Relaxed point defects in Mg3N2 (Ia-3)

Each is one defect in a periodic cell, named by the atoms that it adds and removes. Nearby atoms may have rearranged, and its site needn't be the most stable one. Unless it was free, the lattice is the bulk crystal's, which may come from another functional.

One N vacancy (Mg48N31, charge +3), loosely relaxed in r2SCAN:
79
Lattice="0 0 -9.9319 0 9.9319 0 9.9319 0 0" pbc="T T T"
N 7.446 0.316 -9.923
N 2.443 4.642 -9.921
N 7.478 5.271 -9.923
N 4.955 2.523 -9.61
N 0.011 7.446 -9.615
Mg 3.689 1.007 -9.084
Mg 0.851 3.688 -8.924
Mg 8.847 1.496 -8.768
Mg 6.559 3.799 -8.814
Mg 1.54 6.204 -8.828
Mg 6.103 6.489 -8.774
Mg 3.846 8.339 -8.768
Mg 8.415 8.753 -8.845
Mg 3.958 4.115 -8.657
Mg 6.204 1.105 -8.396
Mg 8.767 6.101 -8.416
Mg 1.165 8.848 -8.435
N 4.643 0.011 -7.492
N 9.606 9.921 -7.453
N 7.448 2.484 -7.449
N 0.324 4.954 -7.41
N 5.293 4.975 -7.447
N 2.485 7.448 -7.448
N 7.447 7.449 -7.45
Mg 8.695 3.862 -6.505
Mg 3.804 6.049 -6.461
Mg 6.131 8.799 -6.482
Mg 1.009 0.849 -6.243
Mg 8.338 1.166 -6.087
Mg 6.049 3.469 -6.13
Mg 6.484 6.143 -6.053
Mg 1.12 6.558 -6.134
Mg 8.795 8.407 -6.126
Mg 3.43 8.696 -6.071
Mg 4.116 1.273 -5.975
Mg 1.276 3.957 -5.816
N 0.011 2.441 -5.291
N 4.957 7.452 -5.284
N 2.522 0.323 -4.977
N 7.452 4.647 -4.976
N 2.485 5.292 -4.956
N 7.423 9.627 -4.976
N 0.011 7.478 -4.663
N 4.976 2.483 -4.64
Mg 3.471 3.802 -3.884
Mg 8.419 6.14 -3.867
Mg 6.491 1.158 -3.83
Mg 8.798 3.448 -3.803
Mg 3.88 6.482 -3.79
Mg 6.069 8.418 -3.791
Mg 1.515 8.768 -3.831
Mg 1.104 1.537 -3.73
Mg 6.142 3.878 -3.45
Mg 8.759 8.83 -3.453
Mg 3.799 1.118 -3.372
Mg 1.159 6.103 -3.442
N 0.317 0.01 -2.485
N 5.272 0.009 -2.455
N 2.483 2.484 -2.485
N 7.448 2.484 -2.484
N 4.648 4.956 -2.48
N 9.626 4.955 -2.514
N 2.486 7.449 -2.485
N 7.451 7.448 -2.483
Mg 1.166 3.846 -1.594
Mg 8.753 1.087 -1.518
Mg 6.141 6.067 -1.515
Mg 3.808 8.795 -1.524
Mg 6.101 1.515 -1.165
Mg 3.861 3.428 -1.237
Mg 8.833 6.479 -1.175
Mg 1.088 8.413 -1.181
Mg 1.497 1.165 -1.084
Mg 8.408 3.807 -1.137
Mg 3.449 6.129 -1.135
Mg 6.48 8.756 -1.102
N 9.92 2.48 -0.326
N 4.955 7.418 -0.305
N 2.479 9.605 -0.013

One N vacancy (Mg48N31, charge -1), relaxed in r2SCAN:
79
Lattice="0 0 -9.9319 0 9.9319 0 9.9319 0 0" pbc="T T T"
N 7.446 0.314 -9.93
N 2.478 4.643 -9.925
N 4.959 2.488 -9.612
N 0.003 7.446 -9.618
Mg 3.416 1.126 -8.872
Mg 8.868 1.511 -8.759
Mg 1.058 3.414 -8.808
Mg 6.505 3.806 -8.822
Mg 1.524 6.128 -8.813
Mg 6.093 6.492 -8.772
Mg 3.857 8.39 -8.774
Mg 8.411 8.762 -8.822
Mg 6.128 1.119 -8.408
Mg 3.842 3.903 -8.38
Mg 8.771 6.069 -8.416
Mg 1.173 8.863 -8.421
N 4.642 0.005 -7.456
N 5.338 5.013 -7.468
N 7.45 7.45 -7.451
N 7.449 2.481 -7.449
N 0.324 4.96 -7.443
N 2.483 7.449 -7.449
N 9.561 9.884 -7.431
Mg 1.125 1.062 -6.519
Mg 8.77 3.845 -6.493
Mg 3.794 6.034 -6.479
Mg 6.127 8.826 -6.483
Mg 8.393 1.158 -6.076
Mg 3.909 1.552 -6.092
Mg 6.031 3.453 -6.141
Mg 6.488 6.137 -6.079
Mg 1.11 6.506 -6.125
Mg 8.805 8.406 -6.126
Mg 3.442 8.768 -6.085
Mg 1.552 3.839 -6.028
N 0.008 2.477 -5.288
N 4.963 7.45 -5.28
N 2.489 0.322 -4.975
N 7.451 4.651 -4.971
N 7.437 9.616 -4.956
N 2.466 5.337 -4.921
N 9.921 7.46 -4.651
N 5.014 2.463 -4.592
Mg 3.455 3.791 -3.9
Mg 8.413 6.134 -3.866
Mg 1.516 8.771 -3.863
Mg 6.493 1.16 -3.839
Mg 1.12 1.523 -3.804
Mg 8.827 3.449 -3.806
Mg 3.854 6.488 -3.795
Mg 6.068 8.413 -3.797
Mg 3.807 1.11 -3.427
Mg 6.138 3.853 -3.445
Mg 1.161 6.092 -3.441
Mg 8.763 8.83 -3.449
N 0.315 0.001 -2.486
N 2.483 2.483 -2.483
N 7.45 2.483 -2.482
N 4.652 4.963 -2.483
N 9.617 4.977 -2.496
N 2.482 7.449 -2.483
N 7.45 7.448 -2.483
N 5.281 9.92 -2.473
Mg 8.762 1.111 -1.523
Mg 1.159 3.856 -1.54
Mg 6.135 6.066 -1.519
Mg 3.806 8.805 -1.527
Mg 6.069 1.516 -1.163
Mg 3.847 3.442 -1.164
Mg 8.831 6.482 -1.169
Mg 1.111 8.41 -1.17
Mg 1.512 1.172 -1.068
Mg 8.406 3.806 -1.128
Mg 3.451 6.126 -1.105
Mg 6.483 8.763 -1.102
N 9.885 2.501 -0.375
N 4.977 7.437 -0.316
N 7.46 5.281 -0.011
N 2.502 9.56 -0.046

One Mg vacancy (Mg47N32, charge -1, atomic moments summing to 0.7 μB), loosely relaxed in r2SCAN:
79
Lattice="0 0 -9.9319 0 9.9319 0 9.9319 0 0" pbc="T T T"
N 7.444 5.274 -9.926
N 2.485 9.624 -9.921
N 4.964 2.486 -9.612
N 9.923 7.452 -9.621
Mg 8.847 1.509 -8.751
Mg 1.053 3.496 -8.804
Mg 6.465 3.796 -8.812
Mg 1.507 6.152 -8.83
Mg 6.062 6.487 -8.758
Mg 3.847 8.382 -8.808
Mg 8.426 8.767 -8.822
Mg 3.477 1.149 -8.669
Mg 6.143 1.084 -8.427
Mg 3.761 3.849 -8.416
Mg 8.757 6.074 -8.42
Mg 1.177 8.841 -8.412
N 2.366 2.533 -7.561
N 4.757 9.775 -7.593
N 2.477 7.461 -7.455
N 9.649 0.005 -7.44
N 7.442 2.47 -7.44
N 0.286 4.982 -7.449
N 5.251 4.967 -7.446
N 7.469 7.428 -7.44
Mg 1.291 1.124 -6.462
Mg 8.742 3.86 -6.462
Mg 3.793 6.123 -6.478
Mg 6.164 8.802 -6.49
Mg 8.466 1.163 -6.066
Mg 5.97 3.368 -6.135
Mg 1.523 3.786 -6.095
Mg 6.473 6.099 -6.064
Mg 1.112 6.488 -6.134
Mg 8.854 8.42 -6.13
Mg 3.512 8.932 -6.108
N 0.012 2.49 -5.261
N 4.979 7.459 -5.272
N 7.462 4.659 -4.956
N 2.484 5.276 -4.975
N 7.471 9.621 -4.964
N 2.385 0.226 -4.921
N 9.924 7.426 -4.648
N 5.039 2.537 -4.511
Mg 6.502 1.174 -3.852
Mg 3.466 3.787 -3.877
Mg 8.42 6.137 -3.861
Mg 1.097 1.472 -3.787
Mg 8.842 3.45 -3.792
Mg 3.859 6.49 -3.806
Mg 6.074 8.425 -3.802
Mg 1.494 8.717 -3.841
Mg 3.804 1.093 -3.653
Mg 1.168 6.047 -3.456
Mg 6.172 3.91 -3.434
Mg 8.761 8.823 -3.443
N 2.472 2.481 -2.501
N 7.461 2.491 -2.465
N 4.658 4.98 -2.478
N 9.617 4.97 -2.475
N 2.47 7.434 -2.472
N 7.447 7.446 -2.479
N 0.29 9.913 -2.451
N 5.275 9.929 -2.508
Mg 8.765 1.105 -1.497
Mg 1.166 3.853 -1.541
Mg 6.132 6.076 -1.506
Mg 3.783 8.863 -1.539
Mg 6.048 1.514 -1.175
Mg 3.853 3.438 -1.176
Mg 8.828 6.483 -1.169
Mg 1.102 8.427 -1.151
Mg 1.539 1.176 -1.084
Mg 8.417 3.798 -1.094
Mg 3.449 6.135 -1.117
Mg 6.47 8.767 -1.105
N 9.917 2.491 -0.323
N 4.966 7.435 -0.335
N 7.459 0.304 -0.006
N 2.462 4.678 -0.023

One interstitial N atom (Mg48N33, charge +1, atomic moments summing to 1.3 μB), loosely relaxed in r2SCAN:
81
Lattice="0 0 -9.9319 0 9.9319 0 9.9319 0 0" pbc="T T T"
N 4.947 2.483 -9.644
N 9.921 7.431 -9.642
Mg 3.562 1.049 -9.004
Mg 0.937 3.557 -8.882
Mg 8.831 1.481 -8.783
Mg 6.516 3.78 -8.84
Mg 1.505 6.153 -8.845
Mg 6.077 6.465 -8.786
Mg 3.841 8.348 -8.783
Mg 8.398 8.738 -8.849
Mg 3.884 3.999 -8.561
Mg 1.15 8.83 -8.452
Mg 6.155 1.089 -8.43
Mg 8.753 6.069 -8.434
N 2.095 2.084 -7.839
N 7.434 2.464 -7.468
N 0.292 4.944 -7.451
N 5.29 4.974 -7.475
N 2.465 7.431 -7.469
N 7.431 7.432 -7.47
N 4.639 9.921 -7.487
N 9.573 9.888 -7.461
N 2.84 2.841 -7.098
Mg 8.711 3.842 -6.506
Mg 3.783 6.033 -6.486
Mg 6.111 8.794 -6.501
Mg 1.05 0.929 -6.371
Mg 6.034 3.448 -6.151
Mg 1.093 6.513 -6.152
Mg 8.351 1.15 -6.091
Mg 3.998 1.372 -6.051
Mg 6.467 6.124 -6.088
Mg 8.788 8.397 -6.149
Mg 3.428 8.71 -6.092
Mg 1.374 3.882 -5.935
N 9.921 2.447 -5.293
N 4.942 7.43 -5.297
N 2.484 0.288 -4.986
N 7.431 4.636 -4.99
N 2.46 5.29 -4.959
N 7.415 9.606 -4.982
N 9.915 7.45 -4.68
N 4.976 2.456 -4.644
Mg 6.467 1.145 -3.856
Mg 3.451 3.782 -3.9
Mg 8.402 6.118 -3.884
Mg 1.5 8.752 -3.863
Mg 1.09 1.502 -3.779
Mg 8.795 3.431 -3.822
Mg 3.847 6.466 -3.809
Mg 6.049 8.4 -3.814
Mg 6.126 3.844 -3.467
Mg 1.147 6.074 -3.468
Mg 8.745 8.811 -3.471
Mg 3.783 1.091 -3.418
N 2.465 2.464 -2.502
N 7.433 2.463 -2.503
N 4.638 4.942 -2.504
N 9.606 4.949 -2.521
N 2.464 7.43 -2.503
N 7.43 7.428 -2.505
N 0.292 9.92 -2.499
N 5.255 9.914 -2.481
Mg 1.151 3.841 -1.582
Mg 8.739 1.085 -1.536
Mg 6.119 6.049 -1.533
Mg 3.785 8.785 -1.536
Mg 6.071 1.5 -1.181
Mg 3.843 3.426 -1.223
Mg 8.812 6.461 -1.19
Mg 1.085 8.396 -1.194
Mg 1.482 1.149 -1.101
Mg 8.397 3.783 -1.146
Mg 3.433 6.11 -1.14
Mg 6.463 8.742 -1.121
N 9.887 2.474 -0.359
N 4.95 7.41 -0.326
N 7.434 0.291 -0.013
N 2.451 4.639 -0.013
N 7.45 5.253 -0.018
N 2.474 9.571 -0.046

One interstitial N atom (Mg48N33, charge +3), loosely relaxed in r2SCAN:
81
Lattice="0 0 -9.9319 0 9.9319 0 9.9319 0 0" pbc="T T T"
N 7.456 0.313 -9.927
N 4.965 2.513 -9.633
N 0.006 7.452 -9.62
Mg 3.714 0.997 -9.101
Mg 0.833 3.713 -8.938
Mg 8.405 8.742 -8.857
Mg 8.834 1.505 -8.769
Mg 6.541 3.793 -8.828
Mg 1.538 6.207 -8.832
Mg 6.089 6.47 -8.785
Mg 3.861 8.324 -8.759
Mg 3.901 4.048 -8.622
Mg 6.206 1.101 -8.4
Mg 8.761 6.1 -8.417
Mg 1.166 8.832 -8.429
N 1.712 1.715 -8.219
N 2.4 2.404 -7.527
N 7.449 2.481 -7.457
N 5.272 4.959 -7.462
N 7.436 7.446 -7.456
N 4.653 9.93 -7.502
N 0.301 4.963 -7.423
N 2.476 7.45 -7.449
N 9.586 9.903 -7.445
Mg 8.696 3.864 -6.5
Mg 3.79 6.042 -6.478
Mg 6.115 8.799 -6.489
Mg 0.996 0.832 -6.218
Mg 8.326 1.173 -6.073
Mg 6.045 3.455 -6.144
Mg 6.466 6.129 -6.064
Mg 1.106 6.537 -6.14
Mg 8.775 8.383 -6.114
Mg 3.436 8.696 -6.069
Mg 4.05 1.309 -6.03
Mg 1.312 3.902 -5.885
N 9.929 2.433 -5.279
N 4.949 7.435 -5.29
N 2.511 0.299 -4.968
N 7.44 4.643 -4.984
N 2.474 5.271 -4.972
N 7.422 9.614 -4.98
N 4.963 2.471 -4.661
N 0.005 7.469 -4.664
Mg 3.458 3.789 -3.889
Mg 8.41 6.132 -3.87
Mg 6.473 1.146 -3.846
Mg 8.8 3.442 -3.816
Mg 3.871 6.464 -3.801
Mg 6.063 8.407 -3.802
Mg 1.515 8.762 -3.834
Mg 1.101 1.533 -3.728
Mg 6.133 3.871 -3.469
Mg 1.15 6.087 -3.462
Mg 8.758 8.825 -3.453
Mg 3.797 1.103 -3.395
N 0.315 0.005 -2.477
N 5.272 0 -2.463
N 2.485 2.473 -2.485
N 7.444 2.476 -2.497
N 4.646 4.949 -2.494
N 9.618 4.952 -2.514
N 2.477 7.436 -2.488
N 7.446 7.446 -2.49
Mg 1.176 3.858 -1.609
Mg 8.743 1.076 -1.53
Mg 6.135 6.062 -1.527
Mg 3.821 8.771 -1.549
Mg 6.099 1.513 -1.17
Mg 3.864 3.434 -1.236
Mg 8.384 3.818 -1.16
Mg 8.826 6.481 -1.18
Mg 1.079 8.403 -1.189
Mg 1.507 1.163 -1.099
Mg 3.444 6.117 -1.134
Mg 6.482 8.754 -1.108
N 9.902 2.49 -0.351
N 4.955 7.417 -0.317
N 2.433 4.654 -0.004
N 7.471 5.269 0
N 2.492 9.582 -0.03

One interstitial N atom (Mg48N33, charge -1), loosely relaxed in r2SCAN:
81
Lattice="0 0 -9.9319 0 9.9319 0 9.9319 0 0" pbc="T T T"
N 4.97 2.477 -9.665
N 9.913 7.442 -9.645
Mg 3.479 1.097 -8.911
Mg 8.877 1.498 -8.763
Mg 1.029 3.478 -8.835
Mg 6.496 3.786 -8.847
Mg 1.497 6.141 -8.843
Mg 6.071 6.466 -8.787
Mg 3.848 8.368 -8.792
Mg 8.405 8.749 -8.833
Mg 3.837 3.904 -8.479
Mg 6.142 1.091 -8.437
Mg 8.749 6.066 -8.433
Mg 1.171 8.874 -8.434
N 2.006 2.001 -7.929
N 7.435 2.464 -7.468
N 0.274 4.969 -7.455
N 5.315 4.99 -7.492
N 2.467 7.431 -7.469
N 7.43 7.43 -7.469
N 4.658 9.898 -7.481
N 9.547 9.867 -7.439
N 2.911 2.915 -7.02
Mg 1.098 1.025 -6.454
Mg 8.729 3.838 -6.499
Mg 3.765 5.994 -6.501
Mg 6.115 8.799 -6.503
Mg 5.996 3.43 -6.169
Mg 8.37 1.141 -6.087
Mg 3.904 1.456 -6.098
Mg 6.46 6.113 -6.099
Mg 1.088 6.496 -6.145
Mg 8.79 8.393 -6.148
Mg 3.435 8.725 -6.095
Mg 1.454 3.836 -6.024
N 9.897 2.451 -5.271
N 4.95 7.422 -5.294
N 2.478 0.269 -4.964
N 7.424 4.638 -4.986
N 7.417 9.596 -4.973
N 2.443 5.316 -4.941
N 9.903 7.445 -4.669
N 4.994 2.439 -4.617
Mg 6.469 1.144 -3.861
Mg 3.433 3.763 -3.939
Mg 8.395 6.118 -3.886
Mg 1.498 8.748 -3.866
Mg 1.091 1.493 -3.791
Mg 8.799 3.431 -3.818
Mg 3.836 6.459 -3.82
Mg 6.048 8.394 -3.814
Mg 6.115 3.833 -3.475
Mg 1.147 6.071 -3.467
Mg 8.744 8.813 -3.465
Mg 3.788 1.085 -3.438
N 2.465 2.465 -2.501
N 7.431 2.465 -2.503
N 4.64 4.948 -2.512
N 9.599 4.961 -2.517
N 2.466 7.429 -2.504
N 7.431 7.429 -2.503
N 0.289 9.912 -2.489
N 5.264 9.902 -2.488
Mg 1.144 3.847 -1.563
Mg 8.749 1.099 -1.528
Mg 6.12 6.045 -1.539
Mg 3.786 8.788 -1.54
Mg 6.068 1.497 -1.186
Mg 3.839 3.434 -1.208
Mg 8.814 6.467 -1.19
Mg 1.101 8.403 -1.184
Mg 1.501 1.17 -1.057
Mg 8.396 3.786 -1.143
Mg 3.432 6.115 -1.137
Mg 6.468 8.742 -1.12
N 9.869 2.494 -0.387
N 4.962 7.414 -0.336
N 2.495 9.544 -0.065
N 7.442 0.287 -0.019
N 2.456 4.661 -0.036
N 7.446 5.263 -0.029

One interstitial N atom (Mg48N33, charge -3), loosely relaxed in r2SCAN:
81
Lattice="0 0 -9.9319 0 9.9319 0 9.9319 0 0" pbc="T T T"
N 4.985 2.498 -9.642
N 9.916 7.459 -9.648
Mg 3.302 1.174 -8.752
Mg 9.081 1.46 -8.769
Mg 1.185 3.301 -8.759
Mg 6.538 3.776 -8.835
Mg 1.497 6.155 -8.831
Mg 6.081 6.454 -8.779
Mg 3.867 8.402 -8.827
Mg 8.405 8.752 -8.769
N 1.25 1.251 -8.682
Mg 1.162 9.083 -8.477
Mg 6.153 1.102 -8.439
Mg 3.866 3.898 -8.414
Mg 8.765 6.059 -8.437
N 5.328 4.991 -7.468
N 2.492 7.453 -7.464
N 7.451 2.467 -7.439
N 0.296 4.984 -7.437
N 7.413 7.392 -7.444
N 4.665 9.925 -7.448
N 9.429 9.764 -7.285
N 2.805 2.802 -7.13
Mg 1.172 1.18 -6.631
Mg 8.766 3.827 -6.497
Mg 3.778 6.033 -6.498
Mg 6.12 8.811 -6.489
Mg 6.034 3.436 -6.154
Mg 1.098 6.537 -6.156
Mg 8.405 1.105 -6.067
Mg 3.901 1.519 -6.066
Mg 6.46 6.11 -6.088
Mg 8.751 8.345 -6.085
Mg 3.44 8.763 -6.106
Mg 1.521 3.866 -6.035
N 9.925 2.486 -5.269
N 4.96 7.428 -5.279
N 2.498 0.291 -4.951
N 7.432 4.653 -4.974
N 2.467 5.329 -4.941
N 7.396 9.59 -4.922
N 4.995 2.465 -4.603
N 9.909 7.44 -4.643
Mg 6.457 1.151 -3.855
Mg 3.437 3.779 -3.901
Mg 8.408 6.13 -3.877
Mg 1.496 8.765 -3.873
Mg 1.102 1.494 -3.781
Mg 8.814 3.442 -3.813
Mg 3.846 6.46 -3.82
Mg 6.056 8.405 -3.802
Mg 6.114 3.846 -3.472
Mg 1.153 6.076 -3.477
Mg 3.777 1.096 -3.397
Mg 8.748 8.829 -3.43
N 2.468 2.494 -2.486
N 7.395 2.486 -2.524
N 4.654 4.959 -2.503
N 9.593 5.009 -2.54
N 2.486 7.409 -2.54
N 7.433 7.431 -2.504
N 0.29 9.916 -2.469
N 5.288 9.908 -2.492
Mg 3.849 8.747 -1.586
Mg 8.754 1.163 -1.527
Mg 1.109 3.864 -1.53
Mg 6.134 6.055 -1.529
Mg 6.061 1.496 -1.17
Mg 3.825 3.436 -1.17
Mg 8.349 3.846 -1.184
Mg 8.829 6.501 -1.189
Mg 1.166 8.403 -1.178
Mg 3.444 6.121 -1.121
Mg 6.503 8.744 -1.105
Mg 1.461 1.163 -0.848
N 9.769 2.646 -0.504
N 5.014 7.391 -0.341
N 2.651 9.429 -0.167
N 7.46 0.285 -0.016
N 2.487 4.666 -0.009
N 7.443 5.287 -0.026

One interstitial N atom (Mg48N33, charge -2, atomic moments summing to 0.7 μB), loosely relaxed in r2SCAN:
81
Lattice="0 0 -9.9319 0 9.9319 0 9.9319 0 0" pbc="T T T"
N 4.977 2.486 -9.642
N 9.915 7.462 -9.646
Mg 3.395 1.154 -8.796
Mg 1.137 3.394 -8.777
Mg 6.524 3.776 -8.839
Mg 1.495 6.173 -8.841
Mg 6.076 6.452 -8.781
Mg 3.863 8.39 -8.818
Mg 8.407 8.75 -8.792
Mg 9.06 1.496 -8.737
N 1.394 1.392 -8.541
Mg 6.172 1.092 -8.438
Mg 3.851 3.901 -8.44
Mg 8.761 6.061 -8.438
Mg 1.195 9.06 -8.438
N 5.306 4.978 -7.466
N 7.416 7.397 -7.452
N 2.483 7.458 -7.463
N 4.666 9.919 -7.456
N 7.456 2.47 -7.449
N 0.295 4.977 -7.445
N 9.457 9.796 -7.334
N 2.774 2.773 -7.159
Mg 1.156 1.135 -6.54
Mg 8.754 3.837 -6.493
Mg 3.779 6.042 -6.498
Mg 6.121 8.804 -6.494
Mg 6.042 3.435 -6.154
Mg 1.095 6.524 -6.156
Mg 8.391 1.115 -6.072
Mg 3.902 1.492 -6.083
Mg 6.46 6.11 -6.089
Mg 8.764 8.36 -6.107
Mg 3.441 8.751 -6.095
Mg 1.494 3.849 -6.031
N 9.921 2.475 -5.267
N 4.958 7.427 -5.284
N 2.487 0.29 -4.958
N 7.43 4.648 -4.977
N 2.467 5.306 -4.955
N 7.402 9.594 -4.939
N 9.91 7.44 -4.655
N 4.98 2.465 -4.626
Mg 6.455 1.151 -3.859
Mg 3.436 3.777 -3.892
Mg 8.405 6.127 -3.88
Mg 1.497 8.757 -3.871
Mg 1.094 1.494 -3.761
Mg 8.807 3.438 -3.815
Mg 3.845 6.458 -3.822
Mg 6.055 8.403 -3.805
Mg 6.113 3.843 -3.474
Mg 1.153 6.074 -3.48
Mg 3.775 1.094 -3.41
Mg 8.745 8.824 -3.439
N 2.47 2.485 -2.475
N 7.403 2.48 -2.52
N 4.65 4.956 -2.507
N 9.596 4.993 -2.535
N 2.482 7.412 -2.533
N 7.431 7.428 -2.504
N 0.291 9.914 -2.472
N 5.278 9.909 -2.494
Mg 3.827 8.762 -1.572
Mg 8.754 1.141 -1.525
Mg 1.117 3.863 -1.541
Mg 6.129 6.052 -1.53
Mg 6.063 1.495 -1.175
Mg 3.839 3.441 -1.181
Mg 8.363 3.825 -1.169
Mg 8.827 6.491 -1.19
Mg 1.143 8.407 -1.182
Mg 3.441 6.118 -1.128
Mg 6.494 8.743 -1.109
Mg 1.498 1.194 -0.873
N 9.8 2.599 -0.474
N 4.996 7.398 -0.339
N 2.601 9.457 -0.136
N 7.461 0.288 -0.018
N 2.478 4.667 -0.012
N 7.442 5.277 -0.024

One interstitial Mg atom (Mg49N32, charge +2), relaxed in r2SCAN:
81
Lattice="0 0 -9.9319 0 9.9319 0 9.9319 0 0" pbc="T T T"
N 7.429 0.328 -9.929
N 7.453 5.271 -9.923
N 2.375 9.723 -9.85
N 4.985 2.497 -9.638
N 0.006 7.429 -9.605
Mg 3.634 1.153 -8.888
Mg 8.422 8.786 -8.861
Mg 1.103 1.102 -8.829
Mg 8.591 1.629 -8.799
Mg 1.045 3.634 -8.779
Mg 6.444 3.826 -8.825
Mg 1.544 6.126 -8.836
Mg 6.062 6.491 -8.76
Mg 3.858 8.396 -8.732
Mg 3.773 3.855 -8.452
Mg 6.128 1.098 -8.39
Mg 8.756 6.084 -8.409
Mg 1.135 8.589 -8.304
N 9.723 0.082 -7.557
N 2.35 2.349 -7.583
N 5.253 4.959 -7.455
N 7.46 7.478 -7.461
N 4.665 9.919 -7.461
N 7.404 2.504 -7.429
N 0.297 4.984 -7.435
N 2.506 7.402 -7.428
Mg 8.741 3.888 -6.464
Mg 3.806 6.045 -6.461
Mg 6.138 8.826 -6.477
Mg 1.153 1.045 -6.299
Mg 3.858 1.478 -6.161
Mg 8.397 1.2 -6.076
Mg 6.048 3.471 -6.129
Mg 1.48 3.771 -6.076
Mg 6.484 6.141 -6.064
Mg 1.111 6.442 -6.105
Mg 8.81 8.403 -6.123
Mg 3.471 8.738 -6.044
N 9.919 2.472 -5.27
N 4.977 7.446 -5.272
N 7.448 4.661 -4.959
N 2.481 5.249 -4.973
N 7.473 9.632 -4.988
N 2.498 0.295 -4.949
N 4.961 2.478 -4.683
N 0.011 7.451 -4.661
Mg 6.494 1.173 -3.874
Mg 3.474 3.802 -3.886
Mg 8.419 6.137 -3.855
Mg 1.098 1.543 -3.807
Mg 8.828 3.457 -3.796
Mg 3.871 6.483 -3.791
Mg 6.079 8.418 -3.795
Mg 1.525 8.754 -3.848
Mg 3.828 1.109 -3.491
Mg 6.144 3.868 -3.451
Mg 8.774 8.827 -3.465
Mg 1.176 6.059 -3.441
N 0.328 0.003 -2.505
N 5.273 0.009 -2.481
N 2.504 2.504 -2.53
N 7.48 2.471 -2.475
N 9.634 4.946 -2.46
N 4.664 4.975 -2.488
N 2.476 7.458 -2.455
N 7.463 7.463 -2.47
Mg 8.788 1.072 -1.511
Mg 1.203 3.859 -1.536
Mg 6.138 6.078 -1.513
Mg 3.81 8.81 -1.528
Mg 1.629 1.133 -1.343
Mg 6.086 1.524 -1.178
Mg 3.891 3.471 -1.195
Mg 8.829 6.469 -1.159
Mg 8.406 3.808 -1.124
Mg 3.458 6.135 -1.106
Mg 1.074 8.421 -1.148
Mg 6.469 8.773 -1.105
N 4.945 7.472 -0.3
N 0.084 2.376 -0.209
N 2.475 4.661 -0.012

N in place of one Mg atom (Mg47N33, charge +1), loosely relaxed in r2SCAN:
80
Lattice="0 0 -9.9319 0 9.9319 0 9.9319 0 0" pbc="T T T"
N 0.001 7.464 -9.658
N 4.975 2.483 -9.611
Mg 8.847 1.508 -8.773
Mg 1.024 3.523 -8.819
Mg 6.457 3.79 -8.833
Mg 1.503 6.175 -8.837
Mg 6.062 6.478 -8.768
Mg 3.868 8.365 -8.834
Mg 8.443 8.755 -8.835
Mg 3.507 1.142 -8.635
Mg 6.164 1.054 -8.436
Mg 3.734 3.843 -8.418
Mg 8.759 6.071 -8.444
Mg 1.187 8.849 -8.435
N 2.324 2.543 -7.615
N 4.811 9.716 -7.649
N 0.271 5.001 -7.451
N 9.662 0.004 -7.436
N 7.438 2.45 -7.441
N 5.233 4.947 -7.448
N 7.489 7.399 -7.443
N 2.479 7.492 -7.438
Mg 1.222 1.213 -6.572
Mg 8.726 3.854 -6.503
Mg 3.782 6.106 -6.494
Mg 6.203 8.775 -6.527
Mg 5.946 3.344 -6.215
Mg 1.106 6.498 -6.156
Mg 8.864 8.408 -6.155
Mg 3.618 8.878 -6.204
Mg 8.454 1.148 -6.07
Mg 1.516 3.82 -6.15
Mg 6.452 6.077 -6.09
N 3.789 1.387 -5.536
N 0.038 2.475 -5.269
N 4.975 7.456 -5.286
N 7.38 4.585 -4.966
N 2.476 5.27 -4.984
N 7.467 9.606 -4.971
N 2.799 0.576 -4.92
N 4.599 2.174 -4.773
N 0.032 7.469 -4.666
Mg 8.415 6.13 -3.892
Mg 6.523 1.067 -3.813
Mg 8.824 3.439 -3.827
Mg 3.333 3.83 -3.806
Mg 3.864 6.485 -3.84
Mg 6.082 8.384 -3.812
Mg 1.534 8.744 -3.849
Mg 1.084 1.613 -3.724
Mg 1.161 6.073 -3.478
Mg 8.785 8.819 -3.471
Mg 6.23 3.983 -3.355
Mg 3.78 1.129 -3.128
N 0.365 0.026 -2.545
N 7.401 2.471 -2.532
N 4.646 4.933 -2.529
N 9.601 4.96 -2.527
N 7.457 7.435 -2.508
N 2.502 7.467 -2.526
N 5.302 9.922 -2.458
N 2.463 2.524 -2.42
Mg 8.784 1.097 -1.531
Mg 1.142 3.903 -1.512
Mg 6.127 6.08 -1.508
Mg 3.823 8.795 -1.501
Mg 8.83 6.478 -1.191
Mg 1.122 8.444 -1.178
Mg 6.09 1.509 -1.127
Mg 3.853 3.476 -1.115
Mg 8.399 3.797 -1.117
Mg 3.434 6.137 -1.141
Mg 6.505 8.748 -1.099
Mg 1.528 1.21 -0.998
N 9.887 2.506 -0.357
N 4.967 7.401 -0.367
N 7.5 0.299 -0.032
N 2.453 4.714 -0.033
N 7.436 5.265 -0.019
N 2.502 9.617 -0.011
